Relaxed surfaces of Ta4GaC3 (P63/mmc)

Miller indices refer to the conventional cell with roughly a = 3.2 Å, c = 23.9 Å. A slab's termination, or an adsorbate's site, needn't be the most stable one. Unless it was free, the lattice is the bulk crystal's, which may come from another functional.

A (10-10) slab (18 C, 6 Ga and 24 Ta atoms), relaxed in RPBE with the first 32 atoms held:
48
Lattice="3.1612 0 0 0 24.1215 0 0 0 27.6758" pbc="T T F"
C 0 0 11.1
C 0 12.061 11.1
Ta 0 15.875 11.1
Ta 0 20.308 11.1
Ta 1.581 1.344 12.013
Ta 1.581 10.717 12.013
C 1.581 14.683 12.013
C 1.581 21.499 12.013
C 0 2.622 12.925
C 0 9.439 12.925
Ta 0 13.405 12.925
Ga 0 18.091 12.925
Ta 0 22.778 12.925
C 1.581 0 13.838
Ta 1.581 3.814 13.838
Ta 1.581 8.247 13.838
C 1.581 12.061 13.838
Ta 1.581 15.875 13.838
Ta 1.581 20.308 13.838
Ta 0 1.344 14.75
Ga 0 6.03 14.75
Ta 0 10.717 14.75
C 0 14.683 14.75
C 0 21.499 14.75
C 1.581 2.622 15.663
C 1.581 9.439 15.663
Ta 1.581 13.405 15.663
Ta 1.581 22.778 15.663
C 0 0 16.576
Ta 0 3.814 16.576
Ta 0 8.247 16.576
C 0 12.061 16.576
Ga 0 18.091 7.622
Ta 1.581 15.919 8.6
Ta 1.581 20.264 8.6
C 0 14.589 9.172
C 0 21.594 9.172
Ta 1.581 13.432 10.306
Ga 1.581 18.091 10.296
Ta 1.581 22.75 10.306
Ta 1.581 1.371 17.37
Ga 1.581 6.03 17.38
Ta 1.581 10.689 17.37
C 0 2.528 18.503
C 0 9.533 18.503
Ta 1.581 3.858 19.075
Ta 1.581 8.203 19.075
Ga 0 6.03 20.054

A (10-10) slab with N added as an adsorbate (36 C, 12 Ga, 1 N and 48 Ta atoms), relaxed in RPBE with the first 80 atoms held:
97
Lattice="6.3224 0 0 0 24.1215 0 0 0 27.6758" pbc="T T F"
Ga 0 18.091 6.372
Ga 3.161 18.091 6.372
Ta 1.581 15.919 7.35
Ta 4.742 15.919 7.35
Ta 1.581 20.264 7.35
Ta 4.742 20.264 7.35
C 0 14.589 7.922
C 3.161 14.589 7.922
C 0 21.594 7.922
C 3.161 21.594 7.922
Ga 1.581 18.091 9.046
Ga 4.742 18.091 9.046
Ta 1.581 13.432 9.056
Ta 4.742 13.432 9.056
Ta 1.581 22.75 9.056
Ta 4.742 22.75 9.056
C 0 0 9.85
C 3.161 0 9.85
C 0 12.061 9.85
C 3.161 12.061 9.85
Ta 0 15.875 9.85
Ta 3.161 15.875 9.85
Ta 0 20.308 9.85
Ta 3.161 20.308 9.85
Ta 1.581 1.344 10.763
Ta 4.742 1.344 10.763
Ta 1.581 10.717 10.763
Ta 4.742 10.717 10.763
C 1.581 14.683 10.763
C 4.742 14.683 10.763
C 1.581 21.499 10.763
C 4.742 21.499 10.763
C 0 2.622 11.675
C 3.161 2.622 11.675
C 0 9.439 11.675
C 3.161 9.439 11.675
Ta 0 13.405 11.675
Ta 3.161 13.405 11.675
Ga 0 18.091 11.675
Ga 3.161 18.091 11.675
Ta 0 22.778 11.675
Ta 3.161 22.778 11.675
C 1.581 0 12.588
C 4.742 0 12.588
Ta 1.581 3.814 12.588
Ta 4.742 3.814 12.588
Ta 1.581 8.247 12.588
Ta 4.742 8.247 12.588
C 1.581 12.061 12.588
C 4.742 12.061 12.588
Ta 1.581 15.875 12.588
Ta 4.742 15.875 12.588
Ta 1.581 20.308 12.588
Ta 4.742 20.308 12.588
Ta 0 1.344 13.5
Ta 3.161 1.344 13.5
Ga 0 6.03 13.5
Ga 3.161 6.03 13.5
Ta 0 10.717 13.5
Ta 3.161 10.717 13.5
C 0 14.683 13.5
C 3.161 14.683 13.5
C 0 21.499 13.5
C 3.161 21.499 13.5
C 1.581 2.622 14.413
C 4.742 2.622 14.413
C 1.581 9.439 14.413
C 4.742 9.439 14.413
Ta 1.581 13.405 14.413
Ta 4.742 13.405 14.413
Ta 1.581 22.778 14.413
Ta 4.742 22.778 14.413
C 0 0 15.326
C 3.161 0 15.326
Ta 0 3.814 15.326
Ta 3.161 3.814 15.326
Ta 0 8.247 15.326
Ta 3.161 8.247 15.326
C 0 12.061 15.326
C 3.161 12.061 15.326
Ta 1.592 1.359 16.11
Ta 4.73 1.359 16.11
Ta 1.58 10.702 16.111
Ta 4.742 10.702 16.111
Ga 1.56 6.006 16.192
Ga 4.762 6.006 16.192
C 0 2.489 17.135
C 0 9.552 17.247
C 3.161 2.492 17.277
C 3.161 9.575 17.256
Ta 1.598 8.251 17.82
Ta 4.725 8.251 17.821
Ta 1.504 3.809 17.916
Ta 4.818 3.808 17.915
Ga 3.161 6.051 18.699
Ga 6.321 6.26 18.99
N 0 4.326 19.223

A (10-10) slab (24 C, 8 Ga and 32 Ta atoms), relaxed in RPBE with the first 48 atoms held:
64
Lattice="3.1612 0 0 0 24.1215 0 0 0 30.4134" pbc="T T F"
C 0 0 11.1
C 0 12.061 11.1
Ta 0 15.875 11.1
Ta 0 20.308 11.1
Ta 1.581 1.344 12.013
Ta 1.581 10.717 12.013
C 1.581 14.683 12.013
C 1.581 21.499 12.013
C 0 2.622 12.925
C 0 9.439 12.925
Ta 0 13.405 12.925
Ga 0 18.091 12.925
Ta 0 22.778 12.925
C 1.581 0 13.838
Ta 1.581 3.814 13.838
Ta 1.581 8.247 13.838
C 1.581 12.061 13.838
Ta 1.581 15.875 13.838
Ta 1.581 20.308 13.838
Ta 0 1.344 14.75
Ga 0 6.03 14.75
Ta 0 10.717 14.75
C 0 14.683 14.75
C 0 21.499 14.75
C 1.581 2.622 15.663
C 1.581 9.439 15.663
Ta 1.581 13.405 15.663
Ga 1.581 18.091 15.663
Ta 1.581 22.778 15.663
C 0 0 16.576
Ta 0 3.814 16.576
Ta 0 8.247 16.576
C 0 12.061 16.576
Ta 0 15.875 16.576
Ta 0 20.308 16.576
Ta 1.581 1.344 17.488
Ga 1.581 6.03 17.488
Ta 1.581 10.717 17.488
C 1.581 14.683 17.488
C 1.581 21.499 17.488
C 0 2.622 18.401
C 0 9.439 18.401
Ta 0 13.405 18.401
Ta 0 22.778 18.401
C 1.581 0 19.313
Ta 1.581 3.814 19.313
Ta 1.581 8.247 19.313
C 1.581 12.061 19.313
Ga 0 18.091 7.561
Ta 1.581 15.924 8.582
Ta 1.581 20.258 8.582
C 0 14.598 9.168
C 0 21.584 9.168
Ta 1.581 13.427 10.304
Ga 1.581 18.091 10.251
Ta 1.581 22.755 10.304
Ta 0 1.366 20.109
Ta 0 10.694 20.109
Ga 0 6.03 20.162
C 1.581 2.538 21.246
C 1.581 9.523 21.246
Ta 0 3.864 21.831
Ta 0 8.197 21.831
Ga 1.581 6.03 22.853

A (10-10) slab (24 C, 8 Ga and 32 Ta atoms), relaxed in RPBE with the first 32 atoms held:
64
Lattice="3.1612 0 0 0 24.1215 0 0 0 30.4134" pbc="T T F"
Ga 0 18.091 6.311
Ta 1.581 15.924 7.332
Ta 1.581 20.258 7.332
C 0 14.598 7.918
C 0 21.584 7.918
Ga 1.581 18.091 9.001
Ta 1.581 13.427 9.054
Ta 1.581 22.755 9.054
C 0 0 9.85
C 0 12.061 9.85
Ta 0 15.875 9.85
Ta 0 20.308 9.85
Ta 1.581 1.344 10.763
Ta 1.581 10.717 10.763
C 1.581 14.683 10.763
C 1.581 21.499 10.763
C 0 2.622 11.675
C 0 9.439 11.675
Ta 0 13.405 11.675
Ga 0 18.091 11.675
Ta 0 22.778 11.675
C 1.581 0 12.588
Ta 1.581 3.814 12.588
Ta 1.581 8.247 12.588
C 1.581 12.061 12.588
Ta 1.581 15.875 12.588
Ta 1.581 20.308 12.588
Ta 0 1.344 13.5
Ga 0 6.03 13.5
Ta 0 10.717 13.5
C 0 14.683 13.5
C 0 21.499 13.5
C 1.581 2.662 14.358
C 1.581 9.399 14.358
Ta 1.581 13.382 14.364
Ta 1.581 22.8 14.364
Ga 1.581 18.091 14.635
C 0 0.001 15.315
Ta 0 3.828 15.318
Ta 0 8.232 15.318
C 0 12.06 15.315
Ta 0 15.798 15.331
Ta 0 20.385 15.331
Ta 1.581 1.371 16.162
Ga 1.581 6.03 16.222
Ta 1.581 10.69 16.162
C 1.581 14.691 16.305
C 1.581 21.491 16.305
Ta 0 13.248 17.042
Ta 0 22.934 17.042
C 0 2.596 17.112
C 0 9.464 17.112
Ta 1.581 3.829 17.991
Ta 1.581 8.232 17.991
C 1.581 12.085 18.092
C 1.581 24.098 18.092
Ta 0 1.366 18.827
Ta 0 10.695 18.827
Ga 0 6.03 18.857
C 1.581 2.559 19.944
C 1.581 9.502 19.944
Ta 0 3.881 20.519
Ta 0 8.179 20.519
Ga 1.581 6.03 21.556

A (10-10) slab with H added as an adsorbate (48 C, 16 Ga, 1 H and 64 Ta atoms), relaxed in RPBE with the first 64 atoms held:
129
Lattice="6.3224 0 0 0 24.1215 0 0 0 30.4134" pbc="T T F"
Ga 0 18.091 6.311
Ga 3.161 18.091 6.311
Ta 1.581 15.924 7.332
Ta 4.742 15.924 7.332
Ta 1.581 20.258 7.332
Ta 4.742 20.258 7.332
C 0 14.598 7.918
C 3.161 14.598 7.918
C 0 21.584 7.918
C 3.161 21.584 7.918
Ga 1.581 18.091 9.001
Ga 4.742 18.091 9.001
Ta 1.581 13.427 9.054
Ta 4.742 13.427 9.054
Ta 1.581 22.755 9.054
Ta 4.742 22.755 9.054
C 0 0 9.85
C 3.161 0 9.85
C 0 12.061 9.85
C 3.161 12.061 9.85
Ta 0 15.875 9.85
Ta 3.161 15.875 9.85
Ta 0 20.308 9.85
Ta 3.161 20.308 9.85
Ta 1.581 1.344 10.763
Ta 4.742 1.344 10.763
Ta 1.581 10.717 10.763
Ta 4.742 10.717 10.763
C 1.581 14.683 10.763
C 4.742 14.683 10.763
C 1.581 21.499 10.763
C 4.742 21.499 10.763
C 0 2.622 11.675
C 3.161 2.622 11.675
C 0 9.439 11.675
C 3.161 9.439 11.675
Ta 0 13.405 11.675
Ta 3.161 13.405 11.675
Ga 0 18.091 11.675
Ga 3.161 18.091 11.675
Ta 0 22.778 11.675
Ta 3.161 22.778 11.675
C 1.581 0 12.588
C 4.742 0 12.588
Ta 1.581 3.814 12.588
Ta 4.742 3.814 12.588
Ta 1.581 8.247 12.588
Ta 4.742 8.247 12.588
C 1.581 12.061 12.588
C 4.742 12.061 12.588
Ta 1.581 15.875 12.588
Ta 4.742 15.875 12.588
Ta 1.581 20.308 12.588
Ta 4.742 20.308 12.588
Ta 0 1.344 13.5
Ta 3.161 1.344 13.5
Ga 0 6.03 13.5
Ga 3.161 6.03 13.5
Ta 0 10.717 13.5
Ta 3.161 10.717 13.5
C 0 14.683 13.5
C 3.161 14.683 13.5
C 0 21.499 13.5
C 3.161 21.499 13.5
C 1.581 2.663 14.361
C 4.742 2.662 14.361
C 1.581 9.398 14.361
C 4.742 9.399 14.361
Ta 1.581 13.386 14.367
Ta 4.742 13.386 14.368
Ta 1.581 22.796 14.367
Ta 4.742 22.796 14.368
Ga 1.581 18.091 14.633
Ga 4.742 18.091 14.636
C 0 -0.001 15.314
C 3.162 -0.001 15.314
Ta 0 3.826 15.321
Ta 3.161 3.826 15.321
Ta 0 8.234 15.32
Ta 3.162 8.234 15.32
C 0 12.062 15.315
C 3.162 12.062 15.315
Ta 0 15.805 15.328
Ta 3.161 15.805 15.328
Ta 0 20.376 15.327
Ta 3.161 20.376 15.327
Ta 1.581 1.366 16.162
Ta 4.742 1.367 16.162
Ga 1.581 6.03 16.224
Ga 4.742 6.029 16.234
Ta 1.581 10.693 16.159
Ta 4.742 10.694 16.163
C 1.581 14.695 16.306
C 4.742 14.695 16.304
C 1.581 21.486 16.306
C 4.742 21.488 16.302
Ta 0 13.258 17.039
Ta 3.161 13.258 17.039
Ta 0.001 22.922 17.037
Ta 3.16 22.922 17.037
C 3.163 2.596 17.116
C 6.32 2.596 17.116
C 3.162 9.466 17.114
C 6.321 9.466 17.114
Ta 1.581 3.822 17.999
Ta 4.742 3.824 18.005
Ta 1.581 8.238 17.995
Ta 4.742 8.235 17.997
C 1.581 12.094 18.091
C 4.742 12.092 18.086
C 1.581 24.089 18.088
C 4.742 24.088 18.086
Ta 3.163 1.356 18.824
Ta 6.321 1.356 18.824
Ta 0.002 10.706 18.823
Ta 3.16 10.706 18.823
Ga 0.009 6.024 18.878
Ga 3.152 6.024 18.878
C 1.581 2.528 19.912
C 1.581 9.51 19.941
C 4.742 9.535 19.944
C 4.742 2.537 19.953
Ta 0.004 3.847 20.543
Ta 3.157 3.847 20.543
Ta 3.184 8.203 20.525
Ta 6.3 8.203 20.525
Ga 4.742 6.026 21.573
Ga 1.581 6.229 21.566
H 1.581 4.364 21.787

A (10-10) slab with H added as an adsorbate (48 C, 16 Ga, 1 H and 64 Ta atoms), relaxed in RPBE with the first 64 atoms held:
129
Lattice="6.3224 0 0 0 24.1215 0 0 0 30.4134" pbc="T T F"
Ga 0 18.091 6.311
Ga 3.161 18.091 6.311
Ta 1.581 15.924 7.332
Ta 4.742 15.924 7.332
Ta 1.581 20.258 7.332
Ta 4.742 20.258 7.332
C 0 14.598 7.918
C 3.161 14.598 7.918
C 0 21.584 7.918
C 3.161 21.584 7.918
Ga 1.581 18.091 9.001
Ga 4.742 18.091 9.001
Ta 1.581 13.427 9.054
Ta 4.742 13.427 9.054
Ta 1.581 22.755 9.054
Ta 4.742 22.755 9.054
C 0 0 9.85
C 3.161 0 9.85
C 0 12.061 9.85
C 3.161 12.061 9.85
Ta 0 15.875 9.85
Ta 3.161 15.875 9.85
Ta 0 20.308 9.85
Ta 3.161 20.308 9.85
Ta 1.581 1.344 10.763
Ta 4.742 1.344 10.763
Ta 1.581 10.717 10.763
Ta 4.742 10.717 10.763
C 1.581 14.683 10.763
C 4.742 14.683 10.763
C 1.581 21.499 10.763
C 4.742 21.499 10.763
C 0 2.622 11.675
C 3.161 2.622 11.675
C 0 9.439 11.675
C 3.161 9.439 11.675
Ta 0 13.405 11.675
Ta 3.161 13.405 11.675
Ga 0 18.091 11.675
Ga 3.161 18.091 11.675
Ta 0 22.778 11.675
Ta 3.161 22.778 11.675
C 1.581 0 12.588
C 4.742 0 12.588
Ta 1.581 3.814 12.588
Ta 4.742 3.814 12.588
Ta 1.581 8.247 12.588
Ta 4.742 8.247 12.588
C 1.581 12.061 12.588
C 4.742 12.061 12.588
Ta 1.581 15.875 12.588
Ta 4.742 15.875 12.588
Ta 1.581 20.308 12.588
Ta 4.742 20.308 12.588
Ta 0 1.344 13.5
Ta 3.161 1.344 13.5
Ga 0 6.03 13.5
Ga 3.161 6.03 13.5
Ta 0 10.717 13.5
Ta 3.161 10.717 13.5
C 0 14.683 13.5
C 3.161 14.683 13.5
C 0 21.499 13.5
C 3.161 21.499 13.5
C 1.581 2.661 14.36
C 4.741 2.661 14.36
C 1.58 9.399 14.36
C 4.742 9.399 14.36
Ta 1.581 13.385 14.366
Ta 4.741 13.385 14.366
Ta 1.579 22.797 14.364
Ta 4.743 22.797 14.364
Ga 1.581 18.09 14.636
Ga 4.741 18.09 14.636
C 0 0.003 15.316
C 3.161 0.001 15.317
Ta 0 3.826 15.318
Ta 3.161 3.828 15.317
Ta 0 8.232 15.32
Ta 3.161 8.234 15.314
C 0 12.06 15.315
C 3.161 12.061 15.315
Ta 0 15.803 15.329
Ta 3.161 15.804 15.329
Ta 0 20.379 15.327
Ta 3.161 20.378 15.327
Ta 1.581 1.372 16.168
Ta 4.741 1.372 16.168
Ga 1.579 6.031 16.23
Ga 4.743 6.031 16.23
Ta 1.581 10.69 16.161
Ta 4.741 10.69 16.161
C 1.58 14.692 16.304
C 4.742 14.692 16.304
C 1.581 21.488 16.302
C 4.742 21.488 16.302
Ta 0 13.253 17.04
Ta 3.161 13.254 17.039
Ta 0 22.929 17.039
Ta 3.161 22.924 17.036
C 0 2.603 17.119
C 3.161 2.61 17.11
C 0 9.462 17.111
C 3.161 9.459 17.113
Ta 1.584 3.835 18.003
Ta 4.738 3.835 18.003
Ta 1.579 8.23 17.998
Ta 4.743 8.23 17.998
C 1.581 12.09 18.089
C 4.742 12.09 18.089
C 1.579 24.089 18.084
C 4.743 24.089 18.084
Ta 0 1.365 18.829
Ta 3.161 1.352 18.812
Ga 3.161 6.034 18.844
Ta 0 10.7 18.822
Ta 3.161 10.7 18.825
Ga 0 5.976 18.945
C 1.582 2.535 19.929
C 4.74 2.535 19.929
C 1.582 9.519 19.943
C 4.741 9.519 19.943
Ta 3.161 3.879 20.483
Ta 0 8.205 20.528
Ta 3.161 8.189 20.505
Ta 0 3.718 20.735
Ga 1.57 6.027 21.526
Ga 4.752 6.027 21.526
H 0 2.967 22.38
